Relaxed structures from a DFT study of a free-standing (100) film of 6 cation layers cut from non-polar orthorhombic (Pbcn) ZrO2; indexed on a 5.0 × 5.6 × 5.2 Å cell, in-plane lattice relaxed, with areas as cut, bare

They can include metastable forms, forms that only their symmetry keeps from distorting, and reference structures, such as a clean host or a free molecule. Many lattices were held, and may come from another functional. Learned potentials proposed many of the starting structures, and made any amorphous part.

A film (24 O and 12 Zr atoms), relaxed in r2SCAN+rVV10 with the lattice free:
36
Lattice="5.0912 -0.0762 0 -0.0807 5.2024 0 0 0 28.7" pbc="T T F"
O 0.229 0.533 7.025
O 2.683 4.77 6.982
Zr 3.69 0.988 8.019
Zr 1.076 4.278 8.014
O 2.379 2.627 8.872
O 4.923 2.605 8.864
O 2.323 0.018 9.459
O 4.866 0.009 9.461
Zr 1.075 1.568 10.32
Zr 3.587 3.688 10.324
O 2.947 1.973 11.315
O 0.38 3.28 11.303
O 0.475 0.691 12.086
O 2.954 4.573 12.069
Zr 3.688 1.134 13.044
Zr 1.082 4.116 13.051
O 2.385 2.708 14.015
O 4.939 2.518 14.057
O 2.429 0.098 14.426
O 4.901 5.102 14.437
Zr 1.135 1.478 15.422
Zr 3.623 3.727 15.417
O 2.984 1.992 16.378
O 0.321 3.245 16.474
O 2.847 4.662 17.114
O 0.465 0.739 17.159
Zr 3.715 1.085 18.15
Zr 1.166 3.974 18.119
O 2.428 2.568 18.929
O 4.787 4.785 19.21
O 4.849 2.223 19.737
O 2.312 5.132 19.752
Zr 3.552 3.63 20.619
Zr 0.974 1.027 20.748
O 2.247 2.383 21.567
O 4.772 4.886 21.718
